Relaxed structures: C2/c SnNb2O6(100) on P63/mmc MoS2(0001)

2 cells of SnNb2O6(100) on 6 of MoS2(0001), with [001] along [1-100]; the film is strained by −0.9% and −2.3% in the plane and +1.7% along its normal. The learned potential PET-MAD placed the film on the substrate, for up to three pairs of terminations. DFT then relaxed up to 6 Å on each side of the interface, with the rest of the substrate held and the rest of the film rigid, and the same atoms of each slab alone.

The interface (24 Mo, 24 Nb, 72 O, 48 S and 12 Sn atoms), relaxed in r2SCAN+rVV10:
180
Lattice="0 5.4989 0 -9.5243 0 0 0 0 64" pbc="T T F"
S -7.938 0.918 7.112
S -4.763 0.918 7.112
S -1.589 0.918 7.112
S -6.351 3.667 7.112
S -3.176 3.667 7.112
S -0.001 3.667 7.112
Mo -6.352 1.833 8.667
Mo -3.177 1.833 8.667
Mo -0.002 1.833 8.667
Mo -7.939 4.583 8.667
Mo -4.764 4.583 8.667
Mo -1.59 4.583 8.667
S -7.939 0.918 10.223
S -4.764 0.918 10.223
S -1.589 0.918 10.223
S -6.352 3.668 10.223
S -3.177 3.668 10.223
S -0.002 3.668 10.223
S -6.349 1.833 13.273
S -3.175 1.833 13.273
S 0 1.833 13.273
S -7.937 4.582 13.273
S -4.762 4.582 13.273
S -1.587 4.582 13.273
Mo -7.937 0.916 14.828
Mo -4.762 0.916 14.828
Mo -1.587 0.916 14.828
Mo -6.349 3.666 14.828
Mo -3.175 3.666 14.828
Mo 0 3.666 14.828
S -6.349 1.833 16.384
S -3.175 1.833 16.384
S 0 1.833 16.384
S -7.937 4.582 16.384
S -4.762 4.582 16.384
S -1.587 4.582 16.384
S -7.937 0.916 19.474
S -4.762 0.916 19.474
S -1.587 0.916 19.474
S -6.349 3.666 19.474
S -3.175 3.666 19.474
S 0 3.666 19.474
Mo -6.349 1.833 21.03
Mo -3.175 1.833 21.03
Mo 0 1.833 21.03
Mo -7.937 4.582 21.03
Mo -4.762 4.582 21.03
Mo -1.587 4.582 21.03
S -7.937 0.916 22.585
S -4.762 0.916 22.585
S -1.587 0.916 22.585
S -6.349 3.666 22.585
S -3.175 3.666 22.585
S 0 3.666 22.585
S -9.52 1.832 25.655
S -6.341 1.831 25.657
S -3.169 1.827 25.658
S -7.929 4.577 25.66
S -4.754 4.567 25.664
S -1.584 4.571 25.664
Mo -7.932 0.919 27.207
Mo -4.756 0.904 27.207
Mo -1.58 0.91 27.208
Mo -9.517 3.659 27.217
Mo -6.342 3.659 27.22
Mo -3.169 3.653 27.226
S -9.52 1.826 28.774
S -6.34 1.819 28.768
S -3.171 1.808 28.762
S -7.933 4.595 28.758
S -4.757 4.575 28.784
S -1.575 4.58 28.772
Sn -2.588 3.387 31.819
Sn -7.368 3.267 31.866
O -6.336 5.022 32.542
O -1.551 5.081 32.549
O -5.681 2.365 32.664
O -0.955 2.414 32.661
O -8.106 1.444 33.667
O -3.344 1.437 33.711
O -8.422 4.067 33.675
O -3.646 4.07 33.656
Nb -7.027 0.017 34.156
Nb -2.263 0.021 34.175
Nb -4.841 2.69 34.254
Nb -0.096 2.688 34.252
O -5.602 0.967 35.109
O -0.828 0.97 35.111
O -6.188 3.747 35.127
O -1.429 3.749 35.133
O -8.001 5.34 36.114
O -3.24 5.339 36.12
O -8.585 2.593 36.169
O -3.826 2.595 36.171
Nb -9.394 0.826 37.047
Nb -4.638 0.828 37.047
Nb -7.156 3.584 37.037
Nb -2.393 3.584 37.042
O -6.129 2.121 37.489
O -1.367 2.121 37.489
O -5.676 4.874 37.482
O -0.914 4.874 37.482
O -8.667 1.243 38.728
O -3.904 1.243 38.728
O -7.902 3.998 38.723
O -3.14 3.998 38.723
Sn -7.172 0.344 39.975
Sn -2.41 0.344 39.975
Sn -9.391 3.094 39.979
Sn -4.629 3.094 39.979
O -7.907 2.186 41.232
O -3.145 2.186 41.232
O -8.66 4.94 41.228
O -3.897 4.94 41.228
O -5.677 1.308 42.465
O -0.915 1.308 42.465
O -6.127 4.059 42.464
O -1.364 4.059 42.464
Nb -7.156 2.599 42.913
Nb -2.394 2.599 42.913
Nb -9.407 5.348 42.912
Nb -4.645 5.348 42.912
O -7.972 0.819 43.794
O -3.21 0.819 43.794
O -8.595 3.568 43.791
O -3.833 3.568 43.791
O -6.209 2.466 44.846
O -1.447 2.466 44.846
O -5.596 5.211 44.845
O -0.834 5.211 44.845
Nb -7.024 0.688 45.728
Nb -2.262 0.688 45.728
Nb -4.775 3.436 45.729
Nb -0.013 3.436 45.729
O -8.51 1.973 46.176
O -3.748 1.973 46.176
O -8.057 4.726 46.169
O -3.295 4.726 46.169
O -6.285 1.094 47.415
O -1.523 1.094 47.415
O -5.521 3.849 47.41
O -0.759 3.849 47.41
Sn -4.791 0.196 48.662
Sn -0.029 0.196 48.662
Sn -7.01 2.945 48.666
Sn -2.248 2.945 48.666
O -5.526 2.038 49.919
O -0.763 2.038 49.919
O -6.279 4.791 49.915
O -1.516 4.791 49.915
O -8.059 1.16 51.152
O -3.296 1.16 51.152
O -8.508 3.91 51.151
O -3.746 3.91 51.151
Nb -4.775 2.45 51.6
Nb -0.013 2.45 51.6
Nb -7.026 5.199 51.599
Nb -2.264 5.199 51.599
O -5.612 0.694 52.48
O -0.85 0.694 52.48
O -6.161 3.458 52.525
O -1.399 3.458 52.525
O -8.552 2.287 53.526
O -3.79 2.287 53.526
O -8.02 5.01 53.508
O -3.257 5.01 53.508
Nb -9.328 0.596 54.42
Nb -4.566 0.596 54.42
Nb -7.152 3.266 54.469
Nb -2.39 3.266 54.469
O -6.005 1.912 54.934
O -1.243 1.912 54.934
O -5.814 4.766 55.024
O -1.051 4.766 55.024
O -8.424 0.829 55.984
O -3.662 0.829 55.984
O -7.88 3.659 56.104
O -3.118 3.659 56.104
Sn -6.851 5.314 56.894
Sn -2.089 5.314 56.894

The strained slab of C2/c SnNb2O6(100) alone (24 Nb, 72 O and 12 Sn atoms), relaxed in r2SCAN+rVV10:
108
Lattice="0 5.4989 0 -9.5243 0 0 0 0 38.4" pbc="T T F"
Sn -7.308 3.433 6.652
Sn -2.546 3.433 6.652
O -6.276 5.088 7.444
O -1.514 5.088 7.444
O -5.748 2.411 7.559
O -0.986 2.411 7.559
O -8.367 4.016 8.499
O -3.604 4.016 8.499
O -8.155 1.372 8.592
O -3.393 1.372 8.592
Nb -7.012 0.006 9.069
Nb -2.25 0.006 9.069
Nb -4.832 2.676 9.116
Nb -0.07 2.676 9.116
O -5.613 0.977 10.008
O -0.851 0.977 10.008
O -6.161 3.747 10.021
O -1.399 3.747 10.021
O -8.004 5.317 10.998
O -3.242 5.317 10.998
O -8.571 2.582 11.051
O -3.809 2.582 11.051
Nb -9.392 0.822 11.936
Nb -4.629 0.822 11.936
Nb -7.147 3.574 11.923
Nb -2.385 3.574 11.923
O -6.118 2.114 12.377
O -1.355 2.114 12.377
O -5.664 4.866 12.369
O -0.902 4.866 12.369
O -8.655 1.235 13.615
O -3.893 1.235 13.615
O -7.89 3.99 13.611
O -3.128 3.99 13.611
Sn -7.16 0.337 14.863
Sn -2.398 0.337 14.863
Sn -9.379 3.086 14.867
Sn -4.617 3.086 14.867
O -7.895 2.179 16.119
O -3.133 2.179 16.119
O -8.648 4.932 16.116
O -3.886 4.932 16.116
O -5.666 1.301 17.353
O -0.903 1.301 17.353
O -6.115 4.051 17.351
O -1.353 4.051 17.351
Nb -7.144 2.591 17.8
Nb -2.382 2.591 17.8
Nb -9.395 5.34 17.799
Nb -4.633 5.34 17.799
O -7.961 0.811 18.681
O -3.198 0.811 18.681
O -8.583 3.56 18.678
O -3.821 3.56 18.678
O -6.197 2.458 19.733
O -1.435 2.458 19.733
O -5.584 5.204 19.732
O -0.822 5.204 19.732
Nb -7.013 0.68 20.615
Nb -2.251 0.68 20.615
Nb -4.763 3.429 20.616
Nb -0.001 3.429 20.616
O -8.499 1.965 21.064
O -3.736 1.965 21.064
O -8.046 4.718 21.056
O -3.283 4.718 21.056
O -6.274 1.086 22.302
O -1.512 1.086 22.302
O -5.509 3.841 22.297
O -0.747 3.841 22.297
Sn -4.779 0.188 23.55
Sn -0.017 0.188 23.55
Sn -6.998 2.938 23.553
Sn -2.236 2.938 23.553
O -5.514 2.03 24.806
O -0.752 2.03 24.806
O -6.267 4.784 24.803
O -1.505 4.784 24.803
O -8.047 1.152 26.04
O -3.285 1.152 26.04
O -8.496 3.902 26.038
O -3.734 3.902 26.038
Nb -4.763 2.442 26.487
Nb -0.001 2.442 26.487
Nb -7.014 5.192 26.486
Nb -2.252 5.192 26.486
O -5.601 0.686 27.367
O -0.838 0.686 27.367
O -6.149 3.45 27.412
O -1.387 3.45 27.412
O -8.54 2.279 28.414
O -3.778 2.279 28.414
O -8.008 5.002 28.395
O -3.246 5.002 28.395
Nb -9.316 0.588 29.308
Nb -4.554 0.588 29.308
Nb -7.14 3.259 29.357
Nb -2.378 3.259 29.357
O -5.993 1.904 29.822
O -1.231 1.904 29.822
O -5.802 4.758 29.911
O -1.04 4.758 29.911
O -8.412 0.821 30.871
O -3.65 0.821 30.871
O -7.868 3.652 30.991
O -3.106 3.652 30.991
Sn -6.839 5.307 31.781
Sn -2.077 5.307 31.781
